Relaxed structures: amorphous Si65Ca26Al9 oxynitride with 44% N

A learned potential made each cell by melting and quenching, and DFT then relaxed it at 0 K.

A cell of the glass, with its volume free (Al4Ca11N26O32Si27), relaxed in r2SCAN+rVV10:
100
Lattice="10.6904 0 0 0 10.6904 0 0 0 10.6904" pbc="T T T"
Si 7.005 3.411 0.147
N 8.668 3.261 0.29
Si 7.997 9.154 0.446
Si 4.665 1.209 0.577
O 6.384 4.856 0.632
O 10.384 5.958 0.564
Al 1.336 4.761 0.706
O 5.382 10.427 0.711
N 3.956 8.113 0.808
O 0.038 10.05 0.811
N 5.867 2.363 1.024
O 2.767 3.662 1.195
Ca 9.284 1.278 1.383
O 0.674 2.182 1.749
N 3.399 1.131 1.855
Si 2.237 2.361 2.03
Ca 7.067 6.418 1.966
Si 10.069 9.294 2.147
N 8.385 9.385 2.055
Si 10.356 6.198 2.209
O 0.986 5.216 2.465
O 10.672 7.807 2.527
Si 6.228 2.43 2.703
Si 4.069 7.988 2.682
N 7.857 2.282 3.012
N 9.092 5.641 3.139
O 2.707 7.312 3.195
O 4.278 9.547 3.21
O 10.591 10.396 3.193
Si 3.974 0.448 3.326
O 5.49 1.091 3.404
Ca 10.51 3.411 3.416
O 5.559 3.768 3.414
Ca 3.516 5.084 3.38
N 5.351 7.116 3.43
O 2.319 2.914 3.628
Ca 6.898 9.976 3.896
Si 10.258 0.17 4.742
Si 7.967 2.182 4.696
Si 8.648 5.297 4.743
N 3.127 0.682 4.817
Ca 1.153 7.802 4.753
N 0.425 1.562 5.031
O 9 3.638 5.049
Si 6.11 7.079 5.031
N 8.642 0.654 5.068
Si 2.006 2.046 5.068
Si 5.921 4.063 5.09
N 6.964 5.498 5.096
O 7.32 8.172 5.108
O 10.62 9.482 5.541
N 4.429 4.527 5.607
N 6.69 2.682 5.699
O 9.748 6 5.785
Si 3.605 10.343 6.127
O 2.844 8.799 6.162
N 2.018 3.167 6.342
O 2.516 6.128 6.253
N 5.267 10.227 6.378
Si 3.076 4.452 6.492
N 5.117 7.455 6.509
Ca 8.746 9.132 6.634
Ca 9.735 2.244 6.821
Si 3.465 7.387 6.883
Si 5.573 8.933 7.425
O 2.968 0.403 7.483
Al 9.902 5.728 7.502
Ca 6.189 1.455 7.602
O 8.287 0.512 7.762
O 7.054 8.675 8.009
O 3.089 4.47 8.217
N 9.133 4.22 8.277
O 9.287 7.14 8.336
O 0.709 5.922 8.43
Si 7.474 4.465 8.546
O 6.944 5.948 8.632
N 3.173 7.212 8.562
Ca 1.847 2.31 8.711
Si 2.287 5.779 8.816
O 10.328 9.842 8.897
Si 3.533 0.062 9.005
N 4.663 9.437 8.977
Si 9.218 0.384 9.051
N 6.515 3.279 9.149
N 10.198 1.736 9.162
Al 7.645 7.476 9.162
N 4.095 1.508 9.694
Si 9.782 3.28 9.733
Al 10.424 7.098 9.825
O 2.071 10.605 9.785
O 0.619 3.818 10.067
Si 0.777 9.677 10.086
N 1.223 8.1 10.234
Ca 4.445 4.195 10.255
O 8.261 10.616 10.344
Si 2.8 7.485 10.357
N 2.55 5.791 10.498
O 9.007 8.011 10.487
Si 5.167 9.001 10.613
N 6.648 8.211 10.681

A cell of the glass, with its volume free (Al4Ca11N26O34Si28), relaxed in r2SCAN+rVV10:
103
Lattice="10.9095 0 0 0 10.9095 0 0 0 10.9095" pbc="T T T"
N 4.63 1.707 0.004
Si 4.378 0.125 0.498
O 9.27 5.482 0.495
Si 1.601 7.339 0.663
Si 5.216 3.096 0.902
N 1.488 5.709 0.898
O 0.217 8.177 0.855
O 10.655 0.03 1.194
Si 2.263 4.213 1.214
O 5.74 10.498 1.23
O 6.743 2.916 1.383
N 2.865 8.11 1.545
O 3.137 0.044 1.552
Si 4.261 7.099 1.575
N 5.774 7.732 1.677
N 4.019 3.888 1.83
Ca 7.372 5.196 1.919
Al 10.854 9.375 2.136
Ca 1.425 1.297 2.425
Si 5.859 9.22 2.352
Si 2.916 9.525 2.419
N 1.323 3.615 2.525
Ca 10.427 6.018 2.604
Ca 8.198 2.156 3.012
O 1.45 9.869 2.96
N 3.913 6.225 3.158
O 8.03 6.739 3.196
N 7.212 9.497 3.316
O 4.372 9.578 3.252
Si 4.261 4.576 3.355
N 9.999 8.549 3.445
N 9.067 4.143 3.739
Si 8.387 8.253 3.671
O 5.727 4.143 3.933
O 6.302 1.428 4.137
Si 1.581 4.164 4.092
O 3.241 3.847 4.469
O 1.869 0.954 4.615
N 1.459 5.806 4.59
Si 2.93 6.703 4.581
Al 7.008 10.795 4.585
O 8.675 0.528 4.771
O 2.613 8.256 4.882
Al 5.454 2.666 5.033
Ca 7.353 5.598 5.124
Si 9.799 3.926 5.222
N 0.58 3.296 5.276
O 8.241 7.954 5.339
Ca 3.647 10.172 5.424
Ca 0.355 8.352 5.549
O 4.253 1.633 5.842
Si 1.055 1.685 5.772
O 3.908 6.209 5.9
N 6.315 9.946 6.099
Si 9.136 1.141 6.2
O 9.531 5.324 6.152
N 8.979 2.849 6.278
N 10.7 0.715 6.517
N 6.218 3.471 6.51
O 6.121 7.213 6.518
Si 7.188 8.449 6.452
Ca 2.109 4.627 6.986
Si 7.578 2.722 7.204
N 1.928 1.538 7.316
Si 3.624 1.536 7.317
Si 4.653 6.734 7.309
N 7.881 1.023 7.411
O 10.716 7.212 7.49
Si 10.108 5.746 7.649
O 1.229 9.658 7.578
Si 7.049 10.486 7.576
Si 0.819 0.271 7.826
N 8.074 9.08 7.779
O 4.031 10.908 7.761
Si 5.6 3.823 8.11
O 0.245 4.647 8.189
O 3.05 6.183 8.208
N 4.109 2.857 8.279
N 5.457 5.514 8.306
N 4.339 8.201 8.34
O 7.093 3.196 8.74
O 8.863 5.719 8.753
Si 4.657 9.812 8.828
N 6.257 10.34 9.119
Ca 10.835 8.62 9.164
O 0.212 0.31 9.39
Si 3.304 7.249 9.396
Al 7.78 9.241 9.599
Si 3.686 2.933 9.972
Si 5.387 5.602 10.021
O 1.897 7.797 9.973
Si 8.445 6.243 10.242
O 3.855 10.049 10.223
Ca 7.253 1.504 10.305
N 5.077 3.978 10.333
Ca 10.835 4.009 10.334
O 8.55 7.852 10.286
O 8.764 10.538 10.289
O 6.894 5.846 10.604
Si 10.065 0.551 10.661
N 2.206 3.252 10.672
N 4.199 6.585 10.731
O 9.541 2.065 10.783

A cell of the glass, with its volume free (Al3Ca11N25O32Si27), relaxed in r2SCAN+rVV10:
98
Lattice="10.8267 0 0 0 10.8267 0 0 0 10.8267" pbc="T T T"
N 1.603 3.824 0.1
Ca 7.439 4.576 0.091
N 9.747 4.884 0.133
Si 10.724 3.511 0.257
O 2.645 0.785 0.565
O 4.263 3.877 1.009
O 7.499 6.775 0.957
Si 5.769 0.502 1.2
N 7.612 0.577 1.24
O 1.543 8.181 1.166
Si 4.958 8.448 1.171
Si 10.654 8.438 1.349
Si 2.672 6.884 1.403
Al 2.601 4.082 1.617
O 10.358 2.908 1.777
O 6.754 3.44 1.894
N 5.249 9.879 1.851
N 10.263 10.006 1.923
Si 2.917 1.202 2.089
N 4.709 1.571 2.192
Si 5.195 3.248 2.222
N 4.07 7.459 2.187
Si 8.623 10.318 2.153
N 2.074 5.63 2.314
N 10.099 7.123 2.313
Si 8.361 7.181 2.305
N 2.103 2.643 2.694
N 7.886 8.806 2.712
Si 0.467 2.981 3.126
Al 0.511 6.038 3.15
O 2.513 0.129 3.236
Ca 8.277 2.736 3.411
O 7.953 6.178 3.502
O 4.658 3.866 3.62
Ca 3.775 9.277 3.618
O 8.169 0.165 3.763
O 0.184 4.439 3.861
O 10.546 1.997 4.179
Ca 3.878 5.787 4.215
O 1.485 7.138 4.214
Si 7.456 9.545 4.173
Ca 0.385 10.724 4.176
O 5.788 9.302 4.533
Ca 3.575 2.09 4.684
O 7.514 4.134 4.985
Si 7.648 5.721 5.022
O 6.199 6.686 5.295
Si 1.205 7.892 5.568
O 10.725 8.83 5.561
N 7.804 8.941 5.729
Si 6.252 8.253 5.766
O 2.726 8.572 5.836
O 1.763 0.734 5.926
O 2.585 3.606 5.982
Ca 0.309 3.063 6.186
N 8.727 6.325 6.253
Al 9.262 8.122 6.447
O 4.232 1.201 6.693
O 4.383 5.424 6.669
O 0.917 6.825 6.741
O 5.173 8.531 6.968
Si 2.769 0.703 7.161
Si 3.345 4.187 7.263
Si 3.573 8.674 7.262
Si 8.604 5.284 7.607
O 10.232 1.423 7.695
N 9.577 3.958 7.71
O 7.014 4.76 7.666
Ca 6.045 1.758 7.941
Si 5.459 4.971 7.89
O 3.146 10.087 7.917
Si 1.641 6.504 8.122
O 9.386 8.624 8.091
N 4.614 3.539 8.242
N 2.23 4.906 8.297
N 3.045 7.52 8.354
O 2.041 1.46 8.479
Si 9.384 2.595 8.659
Si 0.442 1.06 8.981
O 8.632 6.233 9.023
O 5.416 6.134 9.066
N 7.889 2.172 9.324
Si 9.804 9.401 9.45
N 0.389 10.288 9.433
N 0.679 6.341 9.488
Si 4.129 7.011 9.646
O 8.334 10.24 9.76
N 10.544 2.286 9.923
Ca 7.282 8.009 9.866
Si 1.87 5.151 9.978
Ca 3.704 2.337 10.13
Si 9.938 6.345 10.123
Si 7.529 0.824 10.313
N 5.769 0.851 10.319
N 4.867 8.34 10.344
Ca 2.447 9.709 10.278
N 9.819 8.084 10.643
N 3.088 6.183 10.688

A cell of the glass, with its volume free (Al4Ca11N26O32Si27), relaxed in r2SCAN+rVV10:
100
Lattice="10.8974 0 0 0 10.8974 0 0 0 10.8974" pbc="T T T"
Si 6.928 10.178 0.234
O 10.683 1.304 0.442
N 10.606 4.938 0.488
Si 9.944 10.796 0.617
O 8.28 0.085 0.749
O 4.141 3.19 0.845
Al 10.6 3.027 0.905
Al 2.502 4.065 0.924
Si 0.737 6.167 0.925
O 7.767 6.924 0.864
N 8.703 3.165 1.051
N 4.922 5.985 1.201
Si 3.574 6.946 1.185
O 3.791 0.68 1.575
N 2.254 5.874 1.568
N 6.379 9.286 1.682
N 1.259 3.072 1.863
Ca 2.122 10.136 1.94
Si 4.558 2.063 1.951
O 10.823 7.166 1.953
N 10.432 9.975 2.002
Si 7.381 7.938 2.084
Ca 9.021 5.322 2.172
Al 7.408 2.959 2.415
N 3.609 8.194 2.4
O 6.827 4.624 2.473
N 6.067 1.763 2.586
Si 5.616 5.653 2.664
Si 10.325 8.51 2.787
Si 5.139 8.672 2.911
Si 1.897 2.399 3.216
O 3.544 2.637 3.202
N 8.675 8.1 3.203
N 6.311 7.217 3.271
Ca 7.263 0.041 3.413
O 1.718 0.805 3.559
O 8.374 2.883 3.964
O 4.704 5.19 3.99
Ca 2.08 7.002 3.992
O 0.43 8.618 4.063
O 5.181 9.703 4.163
Ca 4.029 0.751 4.267
N 8.633 5.547 4.488
Si 7.957 7.052 4.473
Ca 10.741 10.891 4.461
O 1.449 3.162 4.608
Si 8.273 4.018 5.16
Si 5.06 4.512 5.44
O 6.617 4.189 5.633
O 2.31 5.297 5.737
N 8.112 10.739 5.697
N 4.022 3.23 5.878
Si 2.333 3.649 5.855
O 5.581 1.152 6.018
O 3.132 7.692 6.02
N 7.655 7.689 5.965
O 0.26 0.934 6.34
N 3.054 0.701 6.486
Si 7.858 9.206 6.518
O 4.767 5.679 6.624
Ca 4.179 9.478 6.636
Si 6.838 0.402 6.686
N 8.892 3.651 6.687
Si 3.203 6.273 6.755
Si 4.276 1.836 6.925
Si 1.604 1.287 7.142
O 6.363 9.751 7.174
N 1.798 3.045 7.361
Ca 7.333 5.794 7.435
O 9.004 9.37 7.723
Ca 9.568 0.771 7.845
O 7.243 1.098 8.104
Si 9.586 3.845 8.145
N 2.529 6.043 8.29
N 0.047 4.798 8.427
N 4.619 1.829 8.543
O 1.256 0.557 8.613
Si 1.661 4.326 8.628
O 1.7 8.73 8.669
O 9.418 2.528 9.233
Si 6.102 1.602 9.281
Si 9.092 8.877 9.294
O 8.597 4.685 9.371
O 6.363 6.422 9.395
N 9.063 7.188 9.362
Si 2.151 7.302 9.397
Si 1.089 10.054 9.497
Al 10.147 5.769 9.758
N 6.657 2.981 9.992
N 2.369 3.856 10.03
N 10.288 9.932 9.952
Ca 4.958 4.631 10.09
Si 7.503 7.256 10.127
N 7.533 8.997 10.072
Ca 2.982 1.492 10.324
Si 8.241 3.256 10.316
O 0.805 6.932 10.3
O 5.952 0.313 10.354
O 3.302 7.529 10.528
O 2.04 10.301 10.721

A cell of the glass, with its volume free (Al4Ca11N26O34Si28), relaxed in r2SCAN+rVV10:
103
Lattice="10.8801 0 0 0 10.8801 0 0 0 10.8801" pbc="T T T"
N 10.423 10.543 0.014
Si 10.009 3.195 0.21
Si 3.98 9.567 0.441
O 5.701 2.382 0.581
O 4.558 8.038 0.663
N 0.457 8.159 0.931
Al 2.19 2.51 0.962
O 2.668 4.244 1.037
O 0.409 2.618 1.09
O 8.759 3.113 1.218
Ca 7.311 8.816 1.303
O 3.462 10.103 1.832
Si 5.554 2.451 2.235
Ca 4.668 6.068 2.322
Ca 10.579 0.793 2.429
Ca 0.365 5.007 2.505
O 6.82 6.614 2.468
N 2.576 1.71 2.624
Si 0.186 8.407 2.567
Si 8.513 3.358 2.832
O 9.506 8.973 2.845
Si 3.71 0.401 2.924
N 5.262 0.956 2.887
O 6.913 3.01 2.938
O 4.478 3.573 2.908
O 0.97 9.82 2.983
N 8.951 4.903 3.278
N 0.566 7.059 3.427
O 7.284 9.852 3.502
O 9.199 2.12 3.642
Si 7.747 6.013 3.666
Si 3.175 2.887 3.77
O 3.965 7.589 3.838
O 2.167 4.191 4.023
Si 8.438 9 4.177
Ca 7.101 1.021 4.332
N 3.223 10.443 4.423
Si 1.432 10.256 4.514
N 8.153 7.381 4.637
O 6.672 5.197 4.784
Si 3.4 8.704 4.83
O 0.549 0.611 4.923
Si 0.821 7.282 5.046
N 3.509 2.169 5.299
N 1.641 8.776 5.332
Si 2.119 4.764 5.66
O 2.072 6.418 5.662
N 8.991 9.407 5.844
Ca 5.012 6.532 5.943
Al 3.612 0.494 6.117
Si 7.048 4.336 6.133
N 10.439 6.91 6.137
N 0.609 4.263 6.217
Si 8.92 7.677 6.156
O 4.227 8.567 6.215
Ca 10.486 2.125 6.311
N 6.062 2.955 6.329
N 3.696 4.701 6.256
Si 4.28 3.179 6.451
O 5.354 0.468 6.604
N 8.02 1.094 6.583
N 8.652 4.645 6.763
Si 10.352 5.307 6.841
Si 6.509 1.515 7.194
Si 8.504 10.481 7.159
O 6.313 5.234 7.412
O 2.867 10.508 7.476
N 8.099 7.253 7.563
Ca 2.286 8.123 7.569
O 1.206 1.978 8.004
O 3.868 2.597 7.981
Si 7.823 5.652 7.972
O 7.338 9.71 8.047
Ca 5.007 9.683 8.133
O 9.607 10.792 8.404
N 10.534 5.725 8.544
O 6.316 1.683 8.83
Si 2.423 2.628 8.8
O 4.161 7.63 8.786
Al 7.794 8.299 9.03
Ca 1.251 0.037 9.089
N 2.183 4.232 9.311
O 0.628 8.535 9.354
Si 0.838 5.226 9.622
N 7.926 5.268 9.584
Ca 6.089 3.891 9.706
O 9.631 2.117 9.915
Si 9.382 5.999 9.945
Si 9.188 0.471 10.048
O 6.421 7.851 9.98
Si 4.963 7.161 10.101
O 2.578 1.792 10.253
N 1.974 6.4 10.333
N 9.093 7.757 10.3
O 2.651 9.256 10.431
Al 6.222 0.908 10.467
O 4.941 10.522 10.463
Si 3.08 5.091 10.563
N 4.692 5.558 10.602
Si 1.614 7.99 10.61
Si 10.332 8.893 10.604
N 7.743 0.018 10.75
N 10.47 4.875 10.871

A cell of the glass, with its volume free (Al4Ca11N26O34Si28), relaxed in r2SCAN+rVV10:
103
Lattice="10.8721 0 0 0 10.8721 0 0 0 10.8721" pbc="T T T"
N 10.258 7.276 0.127
Si 1.119 7.493 0.122
Ca 8.194 0.882 0.179
O 2.412 0.621 0.716
Si 10.37 3.059 0.816
Si 9.104 8.354 0.79
N 7.607 7.545 0.899
Si 5.874 7.739 0.862
N 4.93 0.924 0.97
Si 7.369 5.806 1.049
N 10.673 4.659 1.121
Ca 0.499 10.481 1.209
O 3.317 3.162 1.38
N 5.649 6.069 1.449
Si 3.439 1.51 1.573
N 9.822 1.783 1.746
O 1.641 7.698 1.77
O 5.254 8.919 1.832
O 7.447 10.857 2.015
Al 5.701 10.558 2.066
O 9.653 8.793 2.247
O 8.118 5.142 2.342
Ca 10.617 6.397 2.536
O 6.715 2.412 2.946
Al 3.327 3.437 3.165
Si 5.255 5.951 3.151
Si 2.46 7.879 3.208
Si 7.403 1.002 3.318
N 3.25 1.502 3.294
O 0.119 0.205 3.369
Si 9.986 1.53 3.412
N 3.806 6.828 3.505
N 4.912 4.326 3.595
N 2.273 9.536 3.713
O 2.129 4.541 3.78
O 6.051 0.085 3.89
Si 7.974 5.379 3.983
O 6.666 6.428 3.964
O 10.592 2.848 4.192
Si 6.077 3.272 4.22
Si 2.892 0.236 4.344
N 8.678 0.953 4.35
O 1.545 6.992 4.331
Ca 8.492 9.186 4.358
N 9.584 5.56 4.484
Si 0.72 10.039 4.489
Si 2.78 5.813 4.618
O 7.399 4.085 4.795
Si 10.583 4.289 4.909
O 10.613 8.984 5.11
O 4.082 10.724 5.41
N 1.552 0.285 5.46
Si 5.545 0.604 5.47
N 5.628 2.274 5.486
O 8.214 7.779 5.991
N 3.453 5.557 6.1
N 0.568 4.56 6.245
Ca 10.576 6.983 6.472
N 6.526 10.842 6.612
Ca 7.975 1.867 6.734
Ca 2.976 8.959 6.656
O 2.658 2.34 6.77
Si 1.625 1.014 6.987
Si 1.399 3.526 7.272
Ca 4.668 3.621 7.266
O 1.783 7.226 7.481
Si 7.799 7.656 7.521
N 0.428 2.097 7.645
Si 2.719 5.895 7.591
O 6.414 6.841 7.847
O 4.919 8.976 7.943
Si 6.234 10.16 8.099
N 2.134 10.673 8.106
O 9.013 6.884 8.249
O 7.29 3.386 8.27
O 10.467 9.349 8.338
N 2.334 4.405 8.401
N 7.643 9.159 8.365
O 4.031 6.325 8.581
O 8.952 0.668 8.727
Si 5.191 7.476 8.704
Si 9.042 9.907 8.932
Si 0.963 9.939 9.116
Al 10.426 1.839 9.229
O 10.611 5.1 9.208
N 5.877 0.242 9.444
Ca 2.406 1.873 9.59
O 4.47 2.702 9.61
Si 7.697 3.587 9.801
Al 9.345 6.12 9.767
O 0.305 0.358 9.946
O 9.148 2.792 10.2
Si 5.474 1.616 10.307
N 5.159 7.905 10.283
N 1.634 8.894 10.258
Ca 3.881 9.829 10.342
N 0.708 2.921 10.449
N 7.836 5.152 10.437
Si 0.662 4.669 10.462
Ca 3.891 4.88 10.57
O 9.042 9.681 10.626
O 1.78 5.97 10.693
O 6.731 2.619 10.759
